Relaxed point defects in Sn3S4 (C2/m)

Each is one defect in a periodic cell, named by the atoms that it adds and removes. Nearby atoms may have rearranged, and its site needn't be the most stable one. Unless it was free, the lattice is the bulk crystal's, which may come from another functional.

One interstitial Sn atom (S32Sn25, charge +1, atomic moments summing to 0.7 μB), relaxed in r2SCAN+rVV10:
57
Lattice="2.3287 7.5315 -5.846 2.3287 -7.5315 -5.846 -12.6977 0 -6.7256" pbc="T T T"
Sn -4.736 0.01 -16.533
Sn -6.029 -1.887 -13.881
Sn -6.027 1.906 -13.88
S -3.503 0.009 -13.731
S -7.789 -3.755 -13.314
S -7.789 3.774 -13.314
S -7.733 0.01 -13.204
Sn -10.453 0.011 -12.268
Sn -2.859 -1.889 -12.133
Sn -2.859 1.907 -12.133
S -5.393 -5.647 -11.347
S -5.387 -1.864 -11.269
S -5.387 1.883 -11.269
S -5.394 5.665 -11.348
S 2.022 0.01 -11.063
S -9.906 -5.75 -10.947
S -9.907 5.774 -10.945
S -9.808 -1.892 -10.804
S -9.809 1.914 -10.803
Sn -7.062 -3.761 -10.71
Sn -7.062 3.779 -10.709
S -2.24 -3.751 -10.503
Sn -7.058 0.01 -10.507
S -2.211 0.009 -10.536
S -2.241 3.769 -10.504
Sn 0.315 -1.886 -10.385
Sn 0.314 1.907 -10.386
Sn 3.492 0.013 -8.77
Sn -8.434 -1.913 -8.132
Sn -8.434 1.929 -8.13
S -5.803 -3.762 -7.916
S -5.693 0.009 -7.916
S -5.803 3.781 -7.917
Sn -0.981 -3.752 -7.709
Sn -0.984 0.01 -7.734
Sn -0.982 3.77 -7.709
S 1.766 -5.617 -7.615
S 1.765 5.639 -7.615
S 1.863 -1.757 -7.474
S -10.088 0.008 -7.481
S 1.863 1.781 -7.473
S -2.659 -5.649 -7.15
S -2.658 5.668 -7.15
S -2.652 -1.867 -7.071
S -2.654 1.885 -7.073
Sn -5.188 -1.885 -6.286
Sn -5.188 1.904 -6.287
Sn 2.328 -3.753 -5.847
Sn 2.329 3.778 -5.846
S -0.252 -3.756 -5.105
S -0.282 0.007 -5.093
S -0.252 3.777 -5.105
S -4.681 0.01 -4.657
Sn -1.938 -1.913 -4.441
Sn -1.937 1.929 -4.444
Sn -3.317 0.01 -2.068
Sn 0.082 0.011 -0.305

One interstitial Sn atom (S32Sn25, charge -3, atomic moments summing to 0.7 μB), loosely relaxed in r2SCAN+rVV10:
57
Lattice="2.3287 7.5315 -5.846 2.3287 -7.5315 -5.846 -12.6977 0 -6.7256" pbc="T T T"
Sn -4.773 0.119 -16.572
Sn -6.193 -1.864 -14.133
Sn -6.025 1.849 -13.924
S -3.424 0.085 -13.84
S -7.869 -3.767 -13.501
S -7.818 -0.038 -13.359
S -7.724 3.765 -13.415
Sn -2.839 -1.836 -12.357
Sn -2.901 1.844 -11.93
S -5.26 -5.506 -11.276
S -5.249 -2.025 -11.259
S -5.468 1.822 -11.292
S -5.471 5.706 -11.292
S -9.72 -5.504 -10.917
Sn -7.446 -3.764 -10.919
S -9.73 -2.019 -10.916
S 2.098 0.009 -10.912
S -1.874 -3.766 -10.775
S -9.465 1.747 -10.82
Sn -7.282 3.765 -10.828
S -9.448 5.778 -10.807
Sn -7.097 -0.121 -10.724
S -2.291 -0.106 -10.47
Sn 0.303 -1.862 -10.342
S -2.344 3.764 -10.347
Sn 0.431 1.825 -10.174
Sn -4.155 -3.767 -9.335
Sn -8.514 1.864 -8.284
Sn -8.352 -1.85 -8.077
S -5.654 3.766 -8.085
S -5.762 -0.079 -7.993
S -6.265 -3.767 -7.727
Sn -0.951 -0.106 -7.708
S 1.681 -5.567 -7.566
Sn -0.866 -3.765 -7.588
S 1.689 -1.956 -7.567
S 1.534 1.799 -7.597
Sn -0.786 3.763 -7.616
S 1.517 5.725 -7.61
S -10.141 0.038 -7.515
S -2.732 -5.569 -7.114
S -2.74 -1.966 -7.131
S -2.587 1.828 -7.142
S -2.583 5.699 -7.142
Sn -5.167 1.838 -6.509
Sn -5.227 -1.84 -6.081
Sn 2.329 -7.472 -5.883
Sn 2.256 -3.763 -5.902
Sn 2.329 -0.062 -5.881
Sn 2.314 3.762 -5.872
S -0.226 -0.01 -5.071
S -0.253 -3.769 -5.014
S -0.342 3.764 -5.016
S -4.63 0.113 -4.619
Sn -2.026 1.858 -4.495
Sn -1.886 -1.828 -4.322
Sn -3.273 0.101 -1.858

One interstitial S atom (S33Sn24, charge +2), loosely relaxed in r2SCAN+rVV10:
57
Lattice="2.3287 7.5315 -5.846 2.3287 -7.5315 -5.846 -12.6977 0 -6.7256" pbc="T T T"
S -8.196 1.878 -15.661
Sn -5.949 -1.855 -13.888
Sn -6.164 1.881 -13.83
S -3.635 0.018 -13.699
S -7.676 -3.756 -13.464
S -7.695 -0.047 -13.176
S -7.693 3.811 -13.177
Sn -10.364 0.029 -12.528
Sn -10.361 3.737 -12.53
Sn -2.761 -1.877 -12.12
Sn -2.898 1.879 -12.067
S -9.449 -5.65 -11.456
S -5.37 -5.648 -11.322
S -5.382 -1.927 -11.262
S -5.38 5.689 -11.261
S -5.427 1.886 -11.226
S -9.717 -1.942 -11.064
S 2.235 0.017 -11.064
S -9.715 5.707 -11.064
S -9.7 1.883 -10.892
Sn -7.079 -7.511 -10.809
Sn -7.08 -3.788 -10.805
Sn -7.094 -0.059 -10.637
Sn -7.096 3.828 -10.636
S -2.196 -3.764 -10.52
S -2.225 0.006 -10.515
S -2.227 3.757 -10.519
Sn 0.498 -1.809 -10.362
Sn 0.531 1.88 -10.44
Sn -8.321 1.884 -8.184
Sn -8.279 -1.907 -8.042
S -5.795 -0.038 -7.887
S -5.796 3.802 -7.883
S -5.965 -3.785 -7.848
Sn -0.971 -3.777 -7.824
S 1.887 -5.651 -7.719
S 1.87 -1.701 -7.653
Sn -0.909 0.011 -7.743
Sn -0.909 3.753 -7.744
S 1.869 5.465 -7.655
S -10.005 -0.007 -7.62
S 1.715 1.883 -7.407
S -2.644 -5.65 -7.157
S -2.612 -1.889 -7.153
S -2.613 5.649 -7.152
S -2.603 1.883 -7.103
Sn -5.088 -1.887 -6.273
Sn -5.129 1.88 -6.272
Sn 2.393 -3.613 -6.214
S -0.095 -3.785 -5.217
S -0.218 -0.04 -5.11
S -0.217 3.801 -5.111
S -4.525 -0.003 -4.67
Sn -1.835 -1.96 -4.517
Sn -1.851 1.881 -4.465
Sn -3.3 0.007 -1.977
Sn 0.066 -0.156 -0.369

One interstitial S atom (S33Sn24, charge +4), loosely relaxed in r2SCAN+rVV10:
57
Lattice="2.3287 7.5315 -5.846 2.3287 -7.5315 -5.846 -12.6977 0 -6.7256" pbc="T T T"
S -8.127 1.89 -16.556
Sn -6.097 -1.87 -13.918
S -3.859 0.16 -13.89
Sn -5.909 1.877 -13.502
S -7.692 0.082 -13.34
S -7.688 3.675 -13.334
S -7.774 -3.786 -13.202
Sn -2.678 1.879 -12.281
Sn -2.797 -2.003 -12.102
S -5.378 -5.663 -11.268
S -5.33 -1.737 -11.293
S -5.325 5.498 -11.304
S -5.392 1.875 -11.071
S -9.655 -1.905 -10.959
S 2.103 -0.012 -10.984
S -9.645 5.679 -10.956
S -9.713 1.88 -10.939
Sn -6.855 -3.622 -10.74
Sn -7.227 0.026 -10.679
S -2.245 -0.007 -10.679
Sn -7.204 3.728 -10.668
S -2.249 3.768 -10.685
Sn -6.889 7.356 -10.737
S -2.273 -3.793 -10.469
Sn 0.389 -1.855 -10.37
Sn 0.432 1.885 -10.377
S -8.5 -5.644 -10.26
S -6.192 -3.932 -8.054
Sn -8.426 -1.907 -8.076
Sn -8.412 1.876 -8.033
S -5.862 0.006 -7.882
S -5.868 3.759 -7.882
Sn -0.916 -3.722 -7.776
Sn -0.903 0.014 -7.682
Sn -0.883 3.754 -7.674
S 1.855 -1.798 -7.548
S 1.723 1.886 -7.473
S 1.854 5.563 -7.543
S 1.925 -5.648 -7.43
S -10.104 0.011 -7.367
S -2.573 -5.648 -7.22
S -2.657 -1.869 -7.165
S -2.654 5.631 -7.166
S -2.603 1.888 -7.057
Sn -5.127 -1.76 -6.253
Sn -5.128 1.883 -6.268
Sn 2.3 -3.639 -5.941
Sn 2.307 0.025 -5.851
Sn 2.297 7.408 -5.939
Sn 2.323 3.74 -5.848
S -0.227 -3.752 -5.141
S -0.215 -0.03 -5.091
S -0.206 3.798 -5.085
S -4.595 0.029 -4.623
Sn -1.941 -1.911 -4.524
Sn -1.871 1.887 -4.456
Sn -3.248 -0.044 -1.929

One interstitial S atom (S33Sn24, charge -2), loosely relaxed in r2SCAN+rVV10:
57
Lattice="2.3287 7.5315 -5.846 2.3287 -7.5315 -5.846 -12.6977 0 -6.7256" pbc="T T T"
Sn -4.761 0.022 -16.557
S -7.785 0.918 -16.368
Sn -6.081 -1.839 -13.969
S -3.368 0.053 -13.79
Sn -5.945 1.911 -13.843
S -7.709 -3.766 -13.375
S -7.741 0.069 -13.283
S -7.724 3.763 -13.262
Sn -10.335 0.077 -12.571
Sn -10.337 3.736 -12.583
Sn -2.867 -1.844 -12.123
Sn -2.836 1.919 -12.135
S -5.382 -1.804 -11.371
S -5.37 -5.598 -11.325
S -5.343 1.923 -11.277
S -5.387 5.663 -11.331
S 2.01 -0.001 -11.059
S -9.663 5.477 -10.961
S -9.551 -1.674 -10.922
S -9.747 1.923 -10.923
Sn -7.157 -3.677 -10.73
Sn -7.168 0.038 -10.721
Sn -7.141 3.806 -10.71
S -10.013 -4.624 -10.533
S -2.277 -3.714 -10.466
S -2.208 0.054 -10.514
S -2.206 3.782 -10.506
Sn 0.377 1.908 -10.364
Sn 0.398 -1.837 -10.33
Sn -8.443 -1.838 -8.126
Sn -8.239 1.926 -8.09
S -5.751 -3.731 -7.925
S -5.761 0.062 -7.889
S -5.767 3.775 -7.897
Sn -0.944 -3.71 -7.739
S 1.651 -1.659 -7.68
Sn -0.897 0.06 -7.686
Sn -0.931 3.774 -7.687
S 1.793 5.484 -7.663
S -10.063 0.088 -7.49
S 1.78 1.923 -7.5
S 1.806 -5.635 -7.44
S -2.676 5.628 -7.152
S -2.642 -5.612 -7.144
S -2.635 -1.807 -7.131
S -2.639 1.913 -7.045
Sn -5.187 -1.85 -6.281
Sn -5.176 1.925 -6.222
Sn 2.357 -3.537 -6.089
S -0.295 -3.729 -5.157
S -0.223 3.794 -5.066
S -0.205 0.026 -5.049
S -4.626 0.021 -4.622
Sn -1.933 -1.874 -4.483
Sn -1.891 1.904 -4.416
Sn -3.344 -0.003 -1.938
Sn 0.026 -0.182 -0.216

One interstitial S atom (S33Sn24, charge -4), loosely relaxed in r2SCAN+rVV10:
57
Lattice="2.3287 7.5315 -5.846 2.3287 -7.5315 -5.846 -12.6977 0 -6.7256" pbc="T T T"
Sn -6.231 -1.859 -14.221
Sn -6.106 1.938 -14.058
S -3.357 0.16 -13.992
S -7.857 -3.767 -13.535
S -7.845 0.083 -13.52
S -7.86 3.765 -13.444
Sn -10.37 -3.767 -12.483
Sn -2.991 -1.728 -12.422
Sn -2.835 1.909 -12.159
S -5.505 -5.71 -11.627
S -5.51 -1.827 -11.627
S -5.344 1.901 -11.404
S -5.344 5.631 -11.395
S -9.35 -5.692 -10.878
Sn -7.269 -3.767 -10.903
S -9.337 -1.846 -10.872
Sn -7.157 0.036 -10.887
S -9.856 1.923 -10.922
S -9.862 5.614 -10.918
Sn -7.151 7.496 -10.881
S -3.19 -3.766 -10.774
S 2.145 0.123 -10.846
Sn -6.996 3.765 -10.743
S -2.434 -0.052 -10.586
S -2.315 3.765 -10.461
Sn 0.391 -1.715 -10.181
Sn 0.277 1.879 -10.133
S -1.46 -3.76 -9.766
Sn -8.559 1.856 -8.37
Sn -8.444 -1.937 -8.211
S -5.827 3.76 -8.178
S -5.684 -0.165 -8.149
S -5.691 -3.767 -7.957
S -10.182 -0.084 -7.666
Sn -0.959 -7.494 -7.579
S 1.482 -5.704 -7.614
S 1.46 -1.84 -7.622
Sn -0.961 -0.035 -7.582
Sn -1.002 3.77 -7.596
S 1.565 1.945 -7.47
S 1.565 5.593 -7.465
Sn -0.627 -3.768 -7.215
S -2.748 1.922 -6.977
S -2.753 5.613 -6.986
S -2.616 -5.584 -6.944
S -2.612 -1.952 -6.943
Sn -5.312 1.724 -6.58
Sn -5.168 -1.912 -6.316
Sn 2.291 -0.001 -5.895
Sn 2.245 3.767 -5.805
S -0.191 -0.119 -5.005
S -0.344 3.769 -5.012
S -4.753 0.047 -4.742
S -0.329 -3.762 -4.596
Sn -2.057 -1.876 -4.291
Sn -1.934 1.721 -4.328
Sn -0.037 0.004 -0.041

One interstitial S atom (S33Sn24, charge +1, atomic moments summing to 0.7 μB), loosely relaxed in r2SCAN+rVV10:
57
Lattice="2.3287 7.5315 -5.846 2.3287 -7.5315 -5.846 -12.6977 0 -6.7256" pbc="T T T"
Sn -4.73 0.006 -16.616
S -8.333 1.881 -15.687
Sn -5.967 -1.854 -13.903
Sn -6.24 1.883 -13.918
S -3.519 -0.003 -13.736
S -7.677 -3.767 -13.434
S -7.739 -0.053 -13.165
S -7.738 3.818 -13.167
Sn -10.356 0.013 -12.515
Sn -10.356 3.75 -12.516
Sn -2.766 -1.868 -12.124
Sn -2.903 1.88 -12.115
S -9.49 -5.649 -11.429
S -5.366 -5.651 -11.334
S -5.354 -1.898 -11.286
S -5.427 1.882 -11.266
S -5.355 5.666 -11.286
S 2.223 0.021 -11.069
S -9.764 -1.953 -11.04
S -9.765 5.717 -11.042
S -9.72 1.881 -10.885
Sn -7.058 -3.771 -10.772
Sn -7.075 -0.046 -10.636
Sn -7.075 3.811 -10.637
S -2.186 -3.753 -10.52
S -2.214 0.028 -10.526
S -2.213 3.736 -10.531
Sn 0.494 -1.812 -10.361
Sn 0.517 1.88 -10.437
Sn -8.322 1.883 -8.185
Sn -8.294 -1.914 -8.058
S -5.846 -3.766 -7.889
S -5.749 -0.03 -7.884
S -5.747 3.795 -7.884
Sn -0.955 -3.766 -7.821
S 1.871 -5.649 -7.731
Sn -0.901 0.017 -7.737
Sn -0.9 3.746 -7.739
S 1.857 -1.724 -7.64
S -10.004 0 -7.588
S 1.857 5.489 -7.639
S 1.698 1.881 -7.377
S -2.618 -5.647 -7.155
S -2.6 -1.879 -7.143
S -2.598 1.883 -7.109
S -2.599 5.638 -7.142
Sn -5.095 -1.898 -6.279
Sn -5.129 1.881 -6.266
Sn 2.399 -3.634 -6.194
S -0.107 -3.79 -5.224
S -0.226 -0.025 -5.103
S -0.226 3.79 -5.103
S -4.515 -0.015 -4.671
Sn -1.835 -1.955 -4.516
Sn -1.869 1.882 -4.455
Sn -3.285 -0.002 -1.972
Sn 0.072 -0.133 -0.348

One interstitial S atom (S33Sn24, charge +3, atomic moments summing to 0.7 μB), relaxed in r2SCAN+rVV10:
57
Lattice="2.3287 7.5315 -5.846 2.3287 -7.5315 -5.846 -12.6977 0 -6.7256" pbc="T T T"
S -8.114 1.883 -16.62
Sn -6.086 -1.871 -13.922
S -3.8 0.189 -13.85
Sn -5.908 1.878 -13.466
S -7.681 0.08 -13.32
S -7.68 3.68 -13.319
S -7.78 -3.779 -13.226
Sn -2.701 1.881 -12.212
Sn -2.81 -1.977 -12.122
S -5.385 -5.653 -11.285
S -5.268 -1.737 -11.336
S -5.267 5.498 -11.337
S -9.722 -1.898 -10.978
S 2.096 -0.019 -11.002
S -5.393 1.878 -11.025
S -9.718 5.663 -10.979
S -9.722 1.88 -10.928
Sn -6.876 -3.578 -10.715
Sn -7.185 -0.005 -10.654
Sn -6.881 7.335 -10.718
S -2.195 -0.01 -10.636
Sn -7.178 3.763 -10.65
S -2.196 3.773 -10.636
S -2.251 -3.784 -10.487
Sn 0.371 -1.85 -10.379
Sn 0.442 1.883 -10.381
S -8.535 -5.651 -10.197
Sn -8.414 -1.902 -8.077
S -6.13 -3.961 -8.004
Sn -8.424 1.879 -8.033
S -5.829 0.011 -7.912
S -5.829 3.751 -7.913
Sn -0.93 -3.731 -7.768
Sn -0.91 0.02 -7.678
Sn -0.903 3.746 -7.675
S 1.837 -1.793 -7.566
S 1.838 5.556 -7.566
S 1.864 -5.65 -7.463
S 1.722 1.882 -7.466
S -10.109 0.008 -7.382
S -2.605 -5.649 -7.215
S -2.662 -1.87 -7.177
S -2.661 5.634 -7.178
S -2.618 1.885 -7.065
Sn -5.138 -1.789 -6.273
Sn -5.155 1.882 -6.263
Sn 2.315 -3.64 -5.969
Sn 2.312 7.403 -5.968
Sn 2.302 0.019 -5.837
Sn 2.309 3.744 -5.837
S -0.232 -3.748 -5.157
S -0.229 -0.029 -5.088
S -0.225 3.795 -5.086
S -4.579 0.018 -4.639
Sn -1.957 -1.917 -4.531
Sn -1.884 1.885 -4.454
Sn -3.26 -0.034 -1.923

One interstitial S atom (S33Sn24, charge -1, atomic moments summing to 0.7 μB), loosely relaxed in r2SCAN+rVV10:
57
Lattice="2.3287 7.5315 -5.846 2.3287 -7.5315 -5.846 -12.6977 0 -6.7256" pbc="T T T"
Sn -4.759 0.02 -16.535
S -7.804 0.908 -16.345
Sn -6.094 -1.837 -13.95
S -3.396 0.056 -13.78
Sn -5.949 1.923 -13.836
S -7.738 -3.758 -13.343
S -7.728 0.075 -13.258
S -7.729 3.767 -13.257
Sn -10.334 0.082 -12.58
Sn -10.339 3.735 -12.585
Sn -2.865 -1.847 -12.136
Sn -2.827 1.918 -12.128
S -5.371 -1.808 -11.359
S -5.379 -5.601 -11.321
S -5.349 1.924 -11.272
S -5.39 5.664 -11.329
S 2.023 -0.01 -11.06
S -9.637 -1.689 -10.975
S -9.677 5.499 -10.984
S -9.766 1.909 -10.93
Sn -7.11 -3.68 -10.706
Sn -7.138 0.04 -10.704
Sn -7.145 3.807 -10.703
S -10.045 -4.628 -10.521
S -2.27 -3.724 -10.488
S -2.198 0.043 -10.523
S -2.199 3.792 -10.515
Sn 0.378 -1.841 -10.36
Sn 0.412 1.907 -10.375
Sn -8.439 -1.839 -8.098
Sn -8.291 1.925 -8.085
S -5.755 -3.735 -7.915
S -5.773 0.054 -7.893
S -5.773 3.776 -7.9
Sn -0.985 -3.712 -7.771
Sn -0.912 0.049 -7.701
Sn -0.922 3.778 -7.703
S 1.779 -1.699 -7.635
S 1.805 5.528 -7.63
S -10.081 0.082 -7.477
S 1.794 1.913 -7.507
S 1.843 -5.624 -7.411
S -2.666 5.631 -7.156
S -2.642 -5.615 -7.149
S -2.653 -1.811 -7.144
S -2.62 1.912 -7.054
Sn -5.192 -1.847 -6.28
Sn -5.185 1.92 -6.238
Sn 2.357 -3.546 -6.049
S -0.285 -3.712 -5.187
S -0.21 0.025 -5.08
S -0.22 3.8 -5.084
S -4.608 0.029 -4.637
Sn -1.939 -1.87 -4.507
Sn -1.888 1.912 -4.444
Sn -3.33 0.003 -1.944
Sn 0.038 -0.168 -0.191

One interstitial S atom (S33Sn24, charge -5, atomic moments summing to 0.7 μB), relaxed in r2SCAN+rVV10:
57
Lattice="2.3287 7.5315 -5.846 2.3287 -7.5315 -5.846 -12.6977 0 -6.7256" pbc="T T T"
Sn -6.009 -1.954 -13.998
Sn -5.937 1.79 -13.981
S -3.564 0.188 -13.826
S -7.743 -0.041 -13.502
S -7.709 -3.856 -13.449
S -7.858 3.691 -13.385
Sn -10.35 3.803 -12.595
Sn -2.835 -1.719 -12.12
Sn -2.891 1.927 -12.068
S -5.515 -5.886 -11.459
S -5.499 -1.915 -11.389
S -5.444 1.865 -11.393
S -5.418 5.579 -11.153
S -9.651 -5.716 -11.003
S 2.221 0.219 -10.972
S -9.844 1.972 -10.959
Sn -7.322 -0.106 -10.889
S -9.912 5.656 -10.927
Sn -7.199 -3.888 -10.83
Sn -7.119 3.7 -10.768
Sn -7.244 7.402 -10.823
S -9.419 -1.944 -10.739
Sn 0.574 -1.623 -10.372
S -2.552 0.158 -10.362
S -2.315 3.783 -10.436
S -3.229 -4.499 -10.19
Sn 0.325 2.001 -10.234
S -1.665 -3.162 -10.105
Sn -8.575 -1.988 -8.237
Sn -8.258 1.807 -8.2
S -5.716 -0.176 -8.026
S -6.011 3.453 -8.013
S -5.745 -3.772 -7.924
S 1.207 -1.99 -7.859
Sn -0.928 -7.334 -7.744
S 1.889 -5.722 -7.655
Sn -1.115 0.112 -7.734
Sn -0.85 3.932 -7.734
Sn -0.778 -3.746 -7.558
S -10.201 -0.114 -7.565
S 1.701 2.044 -7.562
S 1.638 5.646 -7.525
S -2.516 5.806 -7.305
S -2.617 -1.925 -7.035
S -2.738 2.099 -6.958
S -2.744 -5.621 -6.947
Sn -5.188 1.671 -6.428
Sn -5.336 -1.967 -6.274
Sn 2.359 -3.802 -5.933
Sn 2.234 0.084 -5.936
S -0.383 0.061 -5.08
S -0.262 3.879 -5.116
S -0.269 -3.675 -4.877
S -4.598 -0.155 -4.737
Sn -2.074 -1.801 -4.473
Sn -1.934 1.996 -4.33
Sn 0.032 -0.011 -0.083

Sn in place of one S atom (S31Sn25, charge +2), relaxed in r2SCAN+rVV10:
56
Lattice="2.3287 7.5315 -5.846 2.3287 -7.5315 -5.846 -12.6977 0 -6.7256" pbc="T T T"
Sn -4.918 0 -16.6
Sn -8.913 0.001 -15.289
Sn -5.9 -1.73 -13.67
S -3.424 0 -13.709
Sn -5.9 1.729 -13.669
S -7.728 -3.67 -13.375
S -7.727 3.671 -13.375
Sn -10.284 -3.758 -12.638
Sn -10.284 3.759 -12.638
Sn -2.788 -1.846 -12.062
Sn -2.787 1.847 -12.062
S -5.482 -5.653 -11.305
S -5.482 5.654 -11.304
S -5.324 -1.886 -11.099
S -5.324 1.888 -11.099
S -9.722 -5.714 -11.049
S -9.722 5.715 -11.049
S -9.725 -1.903 -10.947
S -9.725 1.903 -10.947
S 2.339 0 -10.803
Sn -7.126 -3.76 -10.718
Sn -7.126 3.762 -10.718
S -2.121 -3.699 -10.458
S -2.151 0 -10.452
S -2.12 3.699 -10.458
Sn 0.498 -1.85 -10.337
Sn -6.92 0.001 -10.286
Sn 0.498 1.851 -10.338
Sn -8.422 -1.946 -8.052
Sn -8.422 1.947 -8.052
S -6.173 -4.046 -7.974
S -6.172 4.045 -7.973
S -5.876 0.001 -7.857
Sn -1.014 0.001 -7.765
Sn -0.919 -3.753 -7.709
Sn -0.919 3.754 -7.709
S 1.852 -5.554 -7.618
S 1.852 5.554 -7.619
S -10.088 0.001 -7.542
S 1.818 -1.762 -7.442
S 1.818 1.762 -7.442
S -2.606 -5.663 -7.102
S -2.653 -1.908 -7.121
S -2.654 1.909 -7.121
S -2.606 5.664 -7.102
Sn -5.251 -1.988 -6.243
Sn -5.251 1.989 -6.243
Sn 2.039 0 -5.514
S -0.168 -3.757 -5.122
S -0.168 3.758 -5.122
S -0.368 0.001 -5.021
S -4.604 0.001 -4.696
Sn -1.988 -1.993 -4.518
Sn -1.988 1.994 -4.518
Sn -3.447 0.001 -2.254
Sn 0.081 0 -0.335

Sn in place of one S atom (S31Sn25, charge +4), loosely relaxed in r2SCAN+rVV10:
56
Lattice="2.3287 7.5315 -5.846 2.3287 -7.5315 -5.846 -12.6977 0 -6.7256" pbc="T T T"
Sn -4.851 0.005 -16.657
Sn -8.892 -0.013 -15.247
Sn -5.788 -1.786 -13.71
S -3.357 -0.003 -13.671
Sn -5.792 1.802 -13.713
S -7.718 -3.628 -13.381
S -7.715 3.637 -13.381
Sn -10.299 -3.757 -12.611
Sn -10.302 3.752 -12.613
Sn -2.732 -1.855 -12.041
Sn -2.737 1.851 -12.04
S -5.444 -5.629 -11.347
S -5.442 5.638 -11.348
S -9.71 -5.726 -11.053
S -5.358 -1.849 -11.132
S -5.357 1.857 -11.134
S -9.709 5.721 -11.056
S -9.678 -1.887 -10.961
S -9.676 1.887 -10.96
Sn -7.125 -3.733 -10.767
Sn -7.122 3.743 -10.767
S 2.334 -0.004 -10.734
S -2.265 -3.747 -10.462
S -2.265 3.743 -10.462
S -2.184 -0.002 -10.421
Sn 0.536 -1.855 -10.252
Sn 0.536 1.846 -10.253
Sn -6.909 0.006 -10.176
Sn -8.467 -1.972 -8.103
Sn -8.468 1.983 -8.101
S -6.002 -3.961 -7.885
S -6.007 3.963 -7.883
S -5.672 0 -7.848
Sn -1.154 -0.004 -7.706
S 1.816 -5.554 -7.576
Sn -0.927 -3.75 -7.634
S -10.075 0.003 -7.6
Sn -0.926 3.739 -7.636
S 1.818 5.551 -7.575
S 1.802 -1.763 -7.417
S 1.804 1.757 -7.419
S -2.745 -1.942 -7.052
S -2.744 1.934 -7.052
S -2.575 -5.681 -7.026
S -2.573 5.672 -7.026
Sn -5.275 -1.956 -6.198
Sn -5.277 1.952 -6.197
Sn 2 0.001 -5.508
S -0.168 -3.743 -5.062
S -0.168 3.737 -5.063
S -0.414 -0.004 -4.963
S -4.713 -0.001 -4.629
Sn -1.996 -2.013 -4.445
Sn -1.995 2.003 -4.447
Sn -3.457 -0.003 -2.242
Sn 0.091 0 -0.311

Sn in place of one S atom (S31Sn25, charge +6), loosely relaxed in r2SCAN+rVV10:
56
Lattice="2.3287 7.5315 -5.846 2.3287 -7.5315 -5.846 -12.6977 0 -6.7256" pbc="T T T"
Sn -5.354 -0.001 -16.651
Sn -2.269 -0.001 -15.305
Sn -6.141 -1.879 -13.685
Sn -6.138 1.877 -13.686
S -7.768 -3.811 -13.257
S -7.937 0 -13.342
S -7.767 3.808 -13.259
Sn -10.158 -4.005 -12.362
Sn -10.156 4.003 -12.362
Sn -2.931 -1.763 -12.031
Sn -2.933 1.762 -12.033
Sn 4.433 -0.001 -11.623
S -5.195 -5.676 -11.276
S -5.195 5.675 -11.275
S -10.063 -1.916 -11.138
S -5.553 -1.82 -11.096
S -5.555 1.818 -11.097
S -10.063 1.913 -11.14
S 1.963 -0.005 -10.961
S -9.868 -5.836 -10.718
Sn -7.442 -0.002 -10.693
S -9.869 5.834 -10.718
Sn 0.275 -1.937 -10.524
Sn 0.278 1.932 -10.527
Sn -6.919 -3.843 -10.43
S -1.815 -3.529 -10.425
S -1.813 3.524 -10.426
Sn -6.919 3.843 -10.43
S -1.385 0.001 -10.035
Sn -8.469 -1.853 -8.067
S -5.68 0.001 -8.101
Sn -8.469 1.853 -8.068
S 0.953 -1.781 -7.925
S 0.948 1.776 -7.924
S -5.846 -3.823 -7.829
S -5.846 3.821 -7.829
Sn -0.804 -3.871 -7.641
Sn -0.804 3.873 -7.64
S -10.231 0 -7.515
Sn -0.929 -0.007 -7.513
S 1.752 -5.587 -7.379
S 1.753 5.585 -7.38
S -2.651 -5.73 -7.23
S -2.65 5.73 -7.227
S -2.575 -1.924 -7.082
S -2.567 1.918 -7.082
Sn -5.107 -1.838 -6.56
Sn -5.104 1.837 -6.557
Sn 2.214 -0.003 -6.093
S -0.286 -3.845 -4.979
S -0.25 0.001 -5.034
S -0.286 3.842 -4.978
S -4.563 -0.003 -4.742
Sn -1.947 -1.936 -4.479
Sn -1.948 1.935 -4.475
Sn -3.214 -0.001 -1.919

Sn in place of one S atom (S31Sn25, charge -2), relaxed in r2SCAN+rVV10:
56
Lattice="2.3287 7.5315 -5.846 2.3287 -7.5315 -5.846 -12.6977 0 -6.7256" pbc="T T T"
Sn -4.848 0 -16.593
Sn -9.238 0 -14.935
Sn -5.808 -1.685 -13.718
S -3.42 0.001 -13.731
Sn -5.807 1.685 -13.718
S -7.817 -3.449 -13.251
S -7.817 3.45 -13.251
Sn -10.3 -3.759 -12.596
Sn -10.3 3.76 -12.596
Sn -2.744 -1.864 -12.065
Sn -2.744 1.865 -12.065
Sn -10.024 0 -12
S -5.5 -5.629 -11.337
S -5.5 5.629 -11.337
S -5.319 -1.877 -11.109
S -5.318 1.878 -11.108
S -9.793 -5.687 -10.964
S -9.794 5.688 -10.964
S 2.196 0.001 -10.794
Sn -7.185 -3.764 -10.71
Sn -6.985 0 -10.732
Sn -7.185 3.765 -10.71
S -10.065 -2.094 -10.638
S -10.066 2.094 -10.638
S -2.174 -3.75 -10.503
S -2.174 3.751 -10.503
S -2.153 0 -10.447
Sn 0.454 -1.885 -10.335
Sn 0.454 1.886 -10.335
S -6.566 0 -8.301
Sn -8.468 -2.013 -8.101
Sn -8.468 2.013 -8.101
S -6.176 -4.084 -7.942
S -6.177 4.085 -7.942
Sn -0.83 -3.78 -7.78
Sn -0.83 3.781 -7.779
S 1.734 -2 -7.658
Sn -0.607 0.001 -7.707
S 1.734 2 -7.658
S 1.866 -5.624 -7.539
S -10.131 0 -7.472
S 1.866 5.625 -7.539
S -2.639 -5.621 -7.152
S -2.422 -1.843 -7.168
S -2.422 1.844 -7.168
S -2.639 5.622 -7.152
Sn -5.148 -1.902 -6.303
Sn -5.148 1.903 -6.303
S -0.177 -3.81 -5.181
S -0.177 3.811 -5.181
S -0.045 0.001 -5.135
Sn -1.812 -1.872 -4.567
S -4.51 0.001 -4.559
Sn -1.812 1.873 -4.566
Sn -3.455 0.001 -2.165
Sn 0.053 0 -0.159
